Relaxed structures: HfRu on amorphous SiO2

The learned potential PET-MAD made the oxide and the electrode by melting and quenching. DFT then relaxed the atoms toward forces of 0.1 eV/Å.

A periodic stack of oxide and electrode (Hf34O68Ru33Si34), relaxed in r2SCAN:
169
Lattice="10.5 0 0 0 10.5 0 0 0 26.2789" pbc="T T T"
O 3.375 2.797 0.091
Si 1.631 8.519 0.168
O 5.806 8.844 0.343
O 8.16 10.185 0.393
O 7.718 4.507 0.523
O 1.213 6.967 0.453
Si 4.435 9.723 0.513
Si 2.266 3.665 0.843
O 5.875 2.67 1.207
Si 7.169 9.174 1.157
O 1.195 9.533 1.338
O 8.021 7.814 1.523
O 1.317 2.704 1.717
Si 7.258 3.415 1.658
O 3.059 4.673 1.833
O 8.442 2.321 1.909
O 4.157 10.007 2.091
O 6.684 9.723 2.606
O 9.947 0.177 2.779
Si 0.972 10.082 2.845
O 6.932 4.139 3.086
Si 8.207 7.458 3.07
Si 9.147 1.551 3.172
Si 1.312 2.399 3.308
Si 5.227 10.032 3.313
O 1.837 0.851 3.418
Si 3.08 4.766 3.444
O 9.197 6.201 3.555
O 2.489 6.246 3.747
O 10.289 2.514 3.827
O 1.45 8.801 3.757
O 6.807 7.234 3.864
O 4.547 4.586 4.048
O 5.446 0.931 4.063
O 2.189 3.541 4.05
O 9.073 8.497 4.056
O 8.043 1.255 4.269
O 4.689 9.016 4.421
Si 6.055 4.189 4.459
Si 1.954 7.505 4.572
Si 9.589 7.158 4.856
Si 6.655 1.344 5.082
O 6.248 2.881 5.37
O 0.586 7.037 5.401
O 6.515 5.296 5.546
Si 6.788 6.86 5.451
O 3.009 7.794 5.777
O 8.42 6.93 6.035
Si 4.461 8.835 6.072
O 5.767 7.743 6.297
O 6.859 0.477 6.402
Hf 1.981 8.255 7.683
Hf 7.62 10.011 8.026
Ru 3.928 10.141 7.993
Hf 9.115 6.847 8.218
Ru 10.23 9.244 8.569
Hf 8.996 2.157 9.247
Hf 1.42 4.034 9.301
Hf 1.706 0.774 9.406
Hf 5.083 1.983 9.402
Ru 0.839 6.64 9.405
Hf 6.481 5.354 9.693
Hf 5.141 8.804 9.678
Ru 7.685 8.08 9.863
Ru 9.505 4.737 10.032
Ru 2.413 8.94 10.023
Ru 7.032 0.487 10.326
Hf 3.331 6.396 10.335
Ru 4.412 4.084 10.655
Hf 9.556 10.027 10.823
Ru 7.473 3.276 10.927
Ru 4.064 0.3 10.988
Ru 0.198 2.281 11.103
Ru 1.489 4.936 11.664
Hf 8.633 6.548 11.672
Ru 5.807 6.864 11.766
Hf 1.015 7.64 11.854
Hf 2.788 2.476 12.009
Ru 1.526 10.375 12.223
Ru 3.614 8.294 12.316
Ru 5.513 1.899 12.483
Hf 6.756 9.222 12.5
Hf 8.198 1.452 12.838
Hf 6.126 4.508 12.774
Hf 9.765 4.017 13.106
Ru 9.43 8.827 13.134
Hf 3.165 5.984 13.58
Hf 3.952 10.341 13.759
Ru 0.104 6.286 13.925
Ru 1.785 3.775 14.222
Hf 1.061 1.249 14.502
Ru 5.53 8.281 14.535
Hf 7.848 6.588 14.64
Ru 7.374 3.357 14.672
Hf 1.31 8.581 14.722
Ru 6.487 0.774 14.791
Hf 4.267 2.68 14.78
Ru 5.255 5.204 15.302
Hf 8.313 9.561 15.298
Ru 9.512 4.67 15.87
Ru 1.728 5.908 15.962
Ru 3.008 9.896 16.175
Hf 8.641 1.987 16.439
Hf 4.105 7.278 16.452
Ru 0.933 3.045 16.599
Ru 9.917 7.426 16.553
Ru 0.046 10.466 16.74
Ru 5.887 2.595 16.858
Hf 7.157 4.894 17.034
Ru 7.098 7.866 16.965
Hf 5.576 10.154 16.979
Hf 3.394 4.234 17.147
Hf 2.304 1.254 17.671
Hf 1.618 8.33 17.847
Hf 0.414 5.366 18.029
Hf 8.965 9.235 18.262
Ru 2.895 6.189 18.616
Ru 4.219 8.768 18.679
O 2.6 1.194 19.784
Si 3.731 10.391 20.163
O 7.122 1.714 20.364
O 9.091 10.248 20.408
O 3.866 5.771 20.535
O 5.048 8.136 20.532
O 2.268 3.643 20.686
O 4.827 0.936 20.863
Si 2.052 2.087 21.04
O 4.965 3.532 20.957
Si 7.773 0.488 21.195
O 0.525 1.608 21.184
Si 5.77 2.17 21.2
Si 3.609 4.353 21.291
Si 4.546 6.993 21.461
Si 10.084 0.403 21.635
O 2.997 9.922 21.618
O 6.769 9.902 21.813
O 8.789 1.087 22.337
O 2.898 1.862 22.405
O 5.697 6.22 22.418
O 3.298 7.244 22.528
O 0.228 9.792 22.598
O 6.426 2.277 22.703
O 3.279 4.644 22.846
Si 3.267 0.341 22.926
Si 6.131 9.733 23.311
O 4.783 0.146 23.482
Si 3.077 6.064 23.627
O 5.653 8.295 23.773
Si 5.74 6.707 23.996
O 2.153 0.169 24.11
O 7.823 4.125 24.137
Si 6.886 2.804 24.162
O 7.431 9.99 24.228
Si 0.654 10.058 24.16
O 1.597 6.161 24.262
O 4.335 6.192 24.679
O 9.95 0.421 24.832
O 5.481 3.011 24.939
O 7.02 6.36 24.937
O 7.747 1.827 25.128
O 0.784 8.755 25.08
Si 8.367 0.351 25.204
Si 8.085 5.187 25.354
O 9.627 5.747 25.383
Si 0.748 5.848 25.617
O 4.769 0.666 26.133
O 1.287 4.414 26.101
O 3.213 8.844 26.193
Si 4.888 2.282 26.253

A periodic stack of oxide and electrode (Hf34O68Ru33Si34), relaxed in r2SCAN:
169
Lattice="10.5 0 0 0 10.5 0 0 0 27.0574" pbc="T T T"
O 3.624 0.335 0.095
O 2.681 3.845 0.517
O 5.203 8.796 0.801
Si 6.603 8.017 0.932
O 9.941 7.752 1.002
Si 0.439 6.499 1.23
O 7.752 9.089 1.274
Si 4.2 9.954 1.3
O 10.114 5.126 1.522
O 1.603 1.595 1.719
O 9.984 10.32 1.796
Si 2.421 3.013 1.922
Si 9.219 8.894 1.923
O 2.922 9.145 1.893
O 6.451 6.884 2.109
O 4.994 0.494 2.253
Si 0.208 1.121 2.446
O 9.807 2.5 2.452
O 1.362 7.012 2.47
O 3.77 2.708 2.746
Si 10.35 4.027 2.704
O 3.894 6.798 2.782
O 1.465 3.922 2.866
Si 2.666 7.867 2.858
Si 5.376 7.163 3.29
O 8.991 8.35 3.438
Si 4.611 1.505 3.458
O 5.435 8.771 3.719
O 0.522 0.61 3.956
O 9.684 4.682 3.979
O 5.868 2.169 4.231
O 2.56 8.536 4.329
O 3.738 0.586 4.49
O 5.68 6.726 4.853
O 7.311 4.336 5.01
Si 8.789 8.216 5.057
Si 3.152 9.764 5.206
Si 8.779 4.978 5.264
Si 5.774 8.335 5.296
O 8.858 6.614 5.448
Si 0.336 0.131 5.492
Si 6.47 3.021 5.504
O 7.313 8.766 5.575
O 9.899 9.286 5.619
O 4.447 9.05 6.093
O 1.853 10.277 6.053
O 7.606 2.027 6.245
O 10.264 1.444 6.276
O 9.476 4.003 6.425
O 5.308 3.386 6.526
Si 9.076 2.405 7.074
Hf 0.284 4.608 8.236
Ru 2.735 6.022 8.232
Hf 6.948 0.808 8.275
Hf 4.764 4.075 8.349
Hf 4.055 8.274 8.324
Ru 9.564 9.997 8.409
Ru 8.992 6.496 8.653
Hf 0.854 1.446 8.77
Hf 0.842 7.931 8.921
Ru 5.908 6.635 9.195
Ru 8.915 2.122 9.357
Ru 7.817 4.295 9.375
Hf 3.713 1.067 9.49
Hf 7.944 8.569 9.533
Ru 2.291 3.471 9.575
Ru 5.541 9.697 9.871
Ru 5.97 2.286 10.057
Ru 0.674 5.764 10.417
Ru 2.444 9.177 10.521
Hf 3.357 6.119 10.658
Ru 6.064 4.789 10.942
Hf 10.351 10.226 10.976
Hf 0.04 3.356 11.232
Hf 8.622 6.053 11.176
Hf 7.2 0.307 11.584
Ru 1.968 1.446 11.566
Hf 5.866 7.669 11.739
Hf 4.101 2.944 11.946
Hf 4.062 10.197 12.298
Ru 8.726 8.668 12.363
Hf 0.907 7.424 12.454
Ru 2.147 4.684 12.601
Hf 7.529 3.337 12.707
Ru 5.028 5.225 13.045
Ru 3.487 7.6 13.039
Ru 1.343 9.905 13.182
Ru 7.541 6.65 13.611
Ru 6.189 1.349 13.769
Hf 1.295 2.515 14.012
Hf 9.226 0.08 14.126
Hf 9.637 5.141 14.212
Ru 3.403 1.047 14.345
Hf 6.337 9.358 14.6
Ru 10.335 8.07 14.798
Ru 9.135 2.533 14.963
Hf 4.611 3.361 15.011
Ru 6.991 4.466 15.107
Hf 1.982 5.858 15.219
Hf 5.036 6.575 15.169
Hf 2.962 8.995 15.328
Ru 0.837 0.352 15.731
Hf 8.023 7.248 16.21
Hf 7.052 1.505 16.28
Ru 4.903 0.153 16.351
Ru 0.831 3.389 16.436
Ru 8.622 9.821 16.57
Ru 10.297 6.044 16.82
Hf 2.845 1.725 16.928
Ru 3.544 4.509 17.051
Ru 5.386 8.134 17.065
Hf 8.456 4.183 17.163
Hf 0.537 8.507 17.223
Ru 2.942 7.192 17.277
Hf 9.89 1.459 17.442
Ru 5.896 3.373 17.645
Hf 5.773 5.737 18.141
Hf 1.475 4.917 18.357
O 0.351 3.424 19.881
O 6.061 5.713 20.521
O 2.518 2.171 20.612
O 4.999 0.953 20.763
O 0.295 0.766 20.939
O 0.057 8.483 20.922
Si 0.958 2.247 20.954
O 8.607 4.327 21.067
Si 10.211 4.291 21.173
Si 3.995 2.17 21.259
O 4.638 3.631 21.267
Si 7.534 5.521 21.349
O 0.281 5.797 21.371
O 8.389 6.887 21.399
Si 9.973 7.178 21.709
Si 0.178 9.877 21.798
Si 5.239 4.991 21.853
O 0.426 3.209 22.191
Si 4.902 0.288 22.27
O 4.132 9.367 22.392
O 6.675 4.988 22.657
O 1.507 9.733 22.718
O 9.289 9.861 22.67
O 3.873 1.511 22.766
O 4.102 5.66 22.758
O 6.264 0.333 23.135
O 10.069 7.517 23.316
Si 2.854 9.142 23.396
O 2.716 7.575 23.778
Si 9.119 8.736 23.868
O 7.68 8.02 24.082
O 10.374 1.599 24.211
Si 3.777 6.41 24.178
O 5.173 7.103 24.64
Si 6.335 0.488 24.763
O 3.195 9.926 24.754
Si 6.448 7.957 25.147
O 7.796 1.083 25.171
O 9.539 9.624 25.176
Si 9.395 0.764 25.27
O 5.043 1.345 25.251
O 3.148 5.371 25.275
O 2.331 1.771 25.42
O 6.099 9.518 25.39
Si 0.789 2.239 25.453
Si 3.556 0.743 25.615
O 0.919 3.852 25.639
Si 2.056 4.793 26.375
O 10.241 1.465 26.519
O 6.91 7.317 26.559
O 1.369 6.133 26.998

A periodic stack of oxide and electrode (Hf34O68Ru33Si34), relaxed in r2SCAN:
169
Lattice="10.5 0 0 0 10.5 0 0 0 26.8977" pbc="T T T"
O 0.739 1.394 0.097
O 3.91 1.954 0.053
O 2.655 8.911 0.114
O 3.212 6.376 0.192
Si 2.668 4.894 0.476
Si 1.183 8.983 0.792
O 1.119 5.015 1.007
Si 0.018 6.222 1.013
O 0.815 7.563 1.422
O 6.041 8.354 1.421
Si 3.741 2.438 1.617
O 3.586 4.07 1.556
Si 0.976 1.212 1.686
O 1.093 10.113 1.946
O 9.267 6.143 2.044
O 2.333 1.893 2.184
O 10.242 1.919 2.437
O 4.86 1.848 2.626
Si 6.307 8.792 2.956
O 6.546 10.403 3.085
O 7.667 7.974 3.387
Si 8.783 6.794 3.451
Si 5.677 1.092 3.83
O 4.949 8.45 3.871
Si 10.04 2.152 4.015
O 10.17 7.248 4.221
O 8.149 5.575 4.311
O 10.105 3.732 4.419
O 2.618 10.043 4.441
O 8.627 1.615 4.489
O 0.646 1.261 4.763
O 6.313 2.255 4.758
Si 4.055 9.385 4.901
O 4.954 0.221 5.022
O 3.068 2.111 5.207
O 1.827 5.731 5.21
Si 2.067 0.818 5.304
Si 9.038 4.621 5.27
Si 0.486 6.657 5.489
Si 7.652 2.058 5.755
O 4.243 4.432 5.771
O 8.052 3.697 6.145
O 9.92 5.636 6.229
Si 2.927 5.263 6.303
Si 3.735 2.98 6.379
O 1.053 7.885 6.373
O 3.67 8.743 6.35
O 1.916 0.497 6.899
O 2.441 3.858 7.148
O 3.252 6.533 7.243
Si 2.381 8.107 7.352
O 4.538 2.1 7.458
Ru 8.319 0.783 7.669
Hf 0.342 -0.001 8.345
Hf 3.389 0.424 8.619
Hf 7.475 9.094 8.699
Hf 6.309 1.747 8.773
Hf 8.15 4.93 8.865
Hf 4.542 7.536 8.978
Hf 1.461 3.546 9.126
Ru 9.214 2.577 9.264
Ru 2.12 8.83 9.543
Ru 2.183 6.114 9.874
Hf 10.093 7.456 9.851
Ru 6.718 6.819 10.209
Ru 5.483 9.848 10.16
Ru 1.475 1.217 10.342
Ru 8.881 0.112 10.367
Ru 10.253 4.902 10.482
Ru 4.23 2.163 10.577
Ru 6.865 3.625 10.681
Hf 4.374 5.013 10.884
Ru 3.955 7.742 11.491
Hf 9.924 2.474 11.749
Ru 2.112 3.624 11.698
Hf 6.827 1.242 11.849
Hf 7.702 8.738 11.802
Hf 3.492 0.035 11.867
Hf 0.331 9.698 11.867
Hf 8.42 5.486 12.104
Hf 1.384 6.325 12.204
Hf 4.614 2.876 13.051
Hf 5.864 6.749 13.101
Ru 9.595 7.697 13.447
Ru 8.761 0.256 13.482
Ru 1.445 1.235 13.45
Ru 0.02 4.469 13.542
Ru 5.603 9.806 13.472
Ru 7.57 3.403 13.636
Ru 3.643 5.472 13.601
Hf 3.005 8.133 13.973
Hf 2.234 3.533 14.781
Hf 9.69 2.359 15
Ru 0.973 6.651 15.015
Hf 3.506 0.417 15.123
Hf 6.641 1.385 15.071
Hf 7.569 8.706 15.082
Hf 0.345 9.765 15.051
Ru 5.045 7.594 15.395
Hf 5.541 4.71 15.484
Hf 8.878 5.627 15.461
Ru 3.103 5.846 16.435
Ru 0.451 4.224 16.589
Ru 8.659 0.373 16.749
Ru 1.428 1.353 16.726
Ru 4.69 2.252 16.745
Ru 9.655 8.072 16.694
Ru 2.36 8.756 16.688
Ru 7.682 3.291 16.764
Ru 5.639 9.872 16.782
Ru 6.997 6.597 17.09
Hf 0.892 6.466 17.716
Hf 2.828 3.749 17.893
Hf 4.604 7.351 17.909
Si 6.722 1.428 18.028
Ru 5.345 4.663 17.963
Hf 9.76 2.418 18.211
Hf 7.6 8.863 18.229
Hf 3.642 0.466 18.33
Hf 0.419 9.817 18.283
O 6.708 1.372 19.727
O 4.105 1.04 20.178
O 9.906 2.438 20.176
O 0.435 9.431 20.228
Si 5.586 0.994 20.828
O 0.349 6.881 20.99
O 0.973 4.34 21.192
O 5.816 9.925 21.286
Si 10.434 3.09 21.51
Si 0.214 8.458 21.475
Si 0.995 5.748 21.982
O 9.189 8.651 22.026
O 5.78 1.896 22.191
O 0.787 2.058 22.443
O 9.207 3.686 22.437
O 2.472 6.273 22.406
O 4.054 8.348 22.585
O 1.367 8.626 22.633
Si 5.388 9.245 22.699
Si 2.655 7.736 23.111
O 6.666 8.301 23.076
Si 8.241 8.653 23.334
O 0.15 5.601 23.367
O 5.066 10.463 23.749
Si 5.554 1.541 23.762
Si 9.64 4.404 23.839
O 8.247 10.128 23.973
Si 0.821 1.995 24.054
O 8.856 7.624 24.397
O 0.178 0.6 24.538
O 4.622 2.658 24.463
O 2.291 1.92 24.68
O 10.479 3.268 24.654
O 8.452 5.066 24.725
O 2.665 7.58 24.721
O 6.814 1.549 24.786
Si 7.627 0.272 25.322
Si 3.422 2.656 25.543
Si 8.581 6.502 25.509
O 2.822 4.102 25.962
O 4.915 7.975 25.964
Si 10.32 0.404 26.088
Si 3.353 7.702 26.178
O 6.846 9.635 26.156
O 8.78 0.799 26.315
O 9.888 6.342 26.439
O 7.301 6.979 26.392
O 0.092 9.375 26.547
Si 6.306 8.232 26.726

A periodic stack of oxide and electrode (Hf34O68Ru33Si34), relaxed in r2SCAN:
169
Lattice="10.5 0 0 0 10.5 0 0 0 26.133" pbc="T T T"
O 1.814 0.655 0.093
O 3.987 5.314 0.053
Si 1.944 2.218 0.435
Si 7.9 3.897 0.557
O 6.576 4.83 0.646
O 3.953 8.686 0.688
O 0.605 2.822 1.121
O 9.186 4.657 1.189
Si 5.133 5.292 1.216
O 3.213 2.355 1.393
O 8.489 8.64 1.433
O 7.715 2.56 1.484
O 1.167 5.282 1.838
Si 0.04 4.127 1.881
O 5.116 6.725 1.985
Si 4.036 7.925 2.127
O 4.685 4.24 2.35
O 5.504 1.725 2.55
O 2.567 7.38 2.51
Si 4.225 2.719 2.581
O 10.269 9.949 2.685
Si 9.389 8.594 2.76
Si 7.029 2.145 2.896
Si 1.292 6.502 2.893
O 10.406 7.347 2.869
O 4.487 8.936 3.301
O 10.29 3.857 3.477
O 1.333 1.374 3.646
O 7.805 0.953 3.707
O 6.994 3.407 3.94
Si 0.527 0.02 3.965
O 3.551 2.637 4.045
O 8.422 8.679 4.088
O 1.444 5.759 4.343
O 7.979 6.163 4.335
O 1.54 9.397 4.525
Si 2.273 2.043 4.807
Si 0.565 4.456 4.779
Si 4.859 9.058 4.863
Si 7.592 7.622 4.969
O 5.309 0.049 5.209
O 9.962 0.294 5.159
Si 8.474 0.857 5.212
O 6.049 7.984 5.178
O 1.453 3.292 5.471
Si 7.147 3.203 5.55
O 8.543 2.384 5.767
O 9.969 5.016 5.846
Si 8.484 5.599 5.797
O 2.606 0.857 5.869
O 3.616 8.772 5.89
Si 2.267 9.727 5.952
O 5.922 2.327 6.099
O 7.552 0.073 6.337
O 7.338 4.603 6.316
O 8.19 7.108 6.498
Si 5.934 0.708 6.594
O 1.305 9.407 7.156
Hf 4.478 6.834 8.518
Ru 5.527 1.845 8.561
Hf 7.813 6.72 8.861
Hf 7.422 10.219 8.911
Hf 1.21 5.888 8.971
Ru 2.475 1.672 9.097
Ru 3.613 4.417 9.091
Hf 1.027 9.764 9.107
Hf 10.428 2.38 9.199
Hf 4.211 10.171 9.396
Ru 9.473 4.714 9.799
Ru 6.091 4.968 9.82
Ru 9.992 7.674 9.95
Ru 2.665 7.869 10.07
Hf 7.419 2.647 10.164
Ru 5.897 8.041 10.23
Ru 9.344 0.246 10.547
Ru 1.566 3.929 10.606
Hf 4.336 2.565 10.827
Ru 5.991 0.327 11.113
Hf 3.976 5.751 11.393
Hf 1.597 1.311 11.598
Hf 8.208 8.636 11.569
Ru 9.41 2.578 11.78
Hf 8.201 5.344 11.858
Hf 0.956 6.747 11.946
Ru 0.591 9.288 12.195
Hf 3.44 9.11 12.286
Ru 6.27 3.447 12.466
Ru 6.358 6.668 13.018
Ru 7.576 0.7 13.139
Ru 3.061 3.326 13.092
Hf 0.412 4.043 13.098
Ru 5.909 9.176 13.267
Ru 9.702 6.404 13.828
Ru 3.623 7.119 13.846
Hf 10.017 0.483 13.943
Hf 4.832 1.513 13.877
Ru 2.343 0.349 14.096
Hf 8.191 2.911 14.315
Hf 4.891 4.89 14.31
Hf 8.162 8.44 14.556
Ru 1.768 5.464 14.801
Hf 1.075 8.393 14.767
Ru 1.17 2.521 15.001
Hf 7.742 5.616 15.465
Hf 4.098 9.257 15.474
Ru 5.831 7.303 15.636
Hf 6.968 0.412 15.908
Ru 6.012 3.155 15.913
Hf 3.214 3.385 16.211
Ru 9.358 1.814 16.455
Hf 10.351 4.263 16.49
Ru 9.627 9.642 16.529
Hf 1.484 0.444 16.626
Ru 4.322 1.029 16.574
Ru 10.149 6.846 16.597
Hf 2.616 6.586 16.835
Hf 5.568 5.27 17.423
Hf 7.517 7.992 17.638
Ru 2.907 9.036 17.767
O 3.245 4.783 17.953
Hf 7.67 2.92 18.107
Ru 8.097 5.47 18.167
Ru 7.991 0.164 18.268
Hf 0.462 8.449 18.311
Ru 5.056 7.811 18.446
Hf 5.486 10.256 18.596
Si 3.447 4.507 19.573
O 5 4.888 19.779
Si 6.312 6.168 19.781
O 2.888 2.968 19.924
O 8.229 2.463 20.016
O 0.15 3.432 20.537
O 2.283 5.137 20.577
Si 1.711 3.604 20.912
Si 9.379 2.549 21.105
O 10.007 1.074 21.44
O 6.755 5.949 21.361
O 0.66 9.165 21.45
O 9.117 7.188 21.52
Si 10.201 8.094 22.285
O 1.852 3.046 22.425
Si 7.819 6.591 22.351
Si 0.031 10.432 22.398
O 8.819 3.121 22.526
O 7.134 7.849 23.105
O 9.47 9.36 23.07
O 0.526 7.156 23.307
O 8.373 5.539 23.448
O 0.843 0.518 23.688
Si 9.011 4.091 23.801
O 2.726 4.972 23.816
Si 1.658 3.758 23.862
O 0.112 4.207 24.08
Si 6.606 8.546 24.435
O 5.185 9.401 24.366
O 3.588 7.317 24.501
Si 0.676 7.47 24.895
O 2.147 2.898 25.124
O 8.255 3.544 25.14
Si 3.004 5.931 25.066
O 1.469 8.872 25.061
O 7.687 9.435 25.189
Si 0.886 10.363 25.198
Si 4.535 8.275 25.37
O 5.976 7.464 25.509
O 9.703 7.651 25.538
O 1.526 6.325 25.634
O 9.941 10.273 25.918
Si 8.955 9.006 26.054

A periodic stack of oxide and electrode (Hf34O68Ru33Si34), relaxed in r2SCAN:
169
Lattice="10.5 0 0 0 10.5 0 0 0 27.0824" pbc="T T T"
Si 0.971 0.28 0.006
O 6.08 4.426 0.111
Si 1.062 5.874 0.377
O 1.598 1.64 0.7
Si 0.663 2.983 0.82
O 5.24 7.81 0.818
O 7.67 9.854 0.841
O 1.151 9.538 1.02
O 1.227 4.449 1.143
O 0.671 6.972 1.5
Si 6.045 5.02 1.593
O 7.352 6.043 1.822
O 4.574 5.629 1.916
O 10.036 2.733 1.983
Si 1.422 8.296 2.025
Si 4.425 7.244 2.08
O 2.969 7.892 2.122
Si 7.952 10.246 2.39
O 9.551 10.366 2.655
O 7.294 1.196 2.814
O 6.529 4.157 2.93
Si 7.667 5.338 3.297
O 7.417 9.001 3.285
O 5.146 7.665 3.442
Si 9.912 3.251 3.516
O 0.89 8.737 3.491
O 9.092 4.641 3.572
Si 0.152 10.132 3.818
O 1.29 0.818 3.924
O 5.157 1.908 4.138
O 0.908 3.429 4.136
Si 6.561 7.94 4.147
Si 6.787 1.826 4.253
O 7.358 6.521 4.371
O 9.28 2.058 4.467
Si 1.474 2.114 4.897
O 7.034 0.523 5.245
O 7.203 3.105 5.231
O 9.923 10.173 5.278
O 2.937 2.354 5.415
Si 4.459 1.954 5.592
O 6.144 8.596 5.569
Si 9.591 1.175 5.843
Si 6.082 10.091 6.149
O 4.598 0.403 6.219
O 0.57 1.855 6.274
O 5.146 3.028 6.577
Si 6.779 3.513 6.863
O 8.725 1.156 7.147
O 6.384 10.055 7.717
Ru 2.03 5.37 8.262
Hf 0.605 2.897 8.491
Ru 8.489 3.177 8.483
Hf 4.527 0.385 8.702
Hf 7.749 0.618 8.925
Ru 3.28 3.138 8.99
Ru 5.719 2.859 9.123
Hf 0.822 9.79 9.075
Ru 7.109 5.183 9.344
Hf 9.792 5.879 9.269
Hf 4.474 5.832 9.377
Ru 1.697 7.317 9.739
Ru 3.442 8.992 10.234
Ru 2.396 1.136 10.294
Ru 10.023 1.26 10.316
Ru 9.41 8.647 10.481
Hf 1.949 4.759 10.771
Ru 5.808 0.522 10.883
Ru 10.084 3.818 10.9
Hf 6.133 8.187 10.99
Hf 7.553 3.11 11.119
Hf 4.439 2.883 11.423
Ru 8.037 5.984 11.424
Ru 5.2 5.442 11.788
Hf 8.169 0.099 11.914
Ru 0.231 6.681 11.908
Hf 0.699 9.525 12.071
Hf 3.197 7.164 12.26
Hf 3.803 10.337 12.415
Hf 1.5 2.292 12.584
Hf 8.501 7.964 13.205
Ru 6.241 1.969 13.319
Ru 9.589 1.645 13.356
Hf 9.934 4.673 13.363
Ru 6.178 9.474 13.391
Ru 2.348 4.734 13.505
Ru 7.266 5.098 13.555
Ru 1.693 0.378 14.228
Hf 5.639 7.067 14.261
Hf 4.816 3.874 14.403
Hf 0.83 7.377 14.374
Ru 3.336 8.526 14.603
Ru 9.88 9.527 14.949
Hf 7.75 0.522 15.096
Hf 4.437 0.738 15.179
Ru 8.192 3.495 15.15
Hf 10.486 2.169 15.706
Ru 0.423 4.854 15.733
Ru 2.564 2.808 15.837
Hf 3.085 5.948 15.857
Hf 8.677 6.387 15.939
Ru 6.136 2.357 16.396
Ru 6.086 5.363 16.401
Ru 6.967 8.473 16.39
Hf 1.752 9.944 16.524
Ru 0.622 7.501 16.948
Hf 4.458 8.475 17.108
Hf 9.23 9.227 17.479
Ru 3.926 0.748 17.669
Hf 4.33 3.758 17.676
Hf 8.023 3.783 17.716
Ru 9.002 1.379 17.862
Hf 6.49 0.348 17.952
Hf 1.173 5.191 18.136
Hf 1.796 2.08 18.229
Ru 3.908 6.281 18.341
Hf 6.553 6.599 18.496
O 7.466 4.97 19.569
Si 9.816 2.474 19.666
O 2.09 6.265 19.694
O 1.003 2.32 20.266
O 9.27 3.51 20.867
Si 8.052 4.583 21.046
Si 2.105 6.529 21.282
O 2.388 0.353 21.56
O 2.638 8.058 21.617
Si 1.38 1.635 21.709
O 8.563 5.971 21.714
O 9.506 8.474 21.677
O 3.004 5.306 21.909
O 10.424 0.893 21.985
O 6.91 3.926 21.993
O 0.634 6.387 21.957
Si 9.676 6.964 22.338
Si 2.326 9.445 22.4
Si 9.938 9.876 22.44
O 1.997 2.85 22.653
O 4.539 3.378 22.994
Si 3.073 4.091 22.984
O 0.837 9.36 23.104
Si 6.142 3.245 23.24
O 8.534 10.212 23.161
O 6.678 1.694 23.409
O 3.303 9.671 23.671
O 9.47 6.957 23.955
Si 7.929 0.897 24.067
O 9.149 1.935 24.424
O 2.829 4.91 24.406
O 6.477 3.991 24.628
O 2.239 7.627 24.829
Si 2.721 9.185 25.104
Si 3.035 6.262 25.295
O 7.61 0.192 25.489
O 4.605 6.692 25.464
Si 9.211 6.753 25.546
O 1.657 10.26 25.706
O 8.019 5.675 25.829
O 6.496 8.479 25.814
Si 9.378 2.152 26.011
Si 7.209 4.28 26.028
O 8.962 8.261 26.161
O 3.94 9.152 26.155
O 10.491 6.068 26.268
Si 5.069 8.006 26.319
O 0.076 3.164 26.39
Si 7.743 9.335 26.388
O 8.058 2.968 26.514
O 9.923 0.744 26.718
O 2.53 6.045 26.813
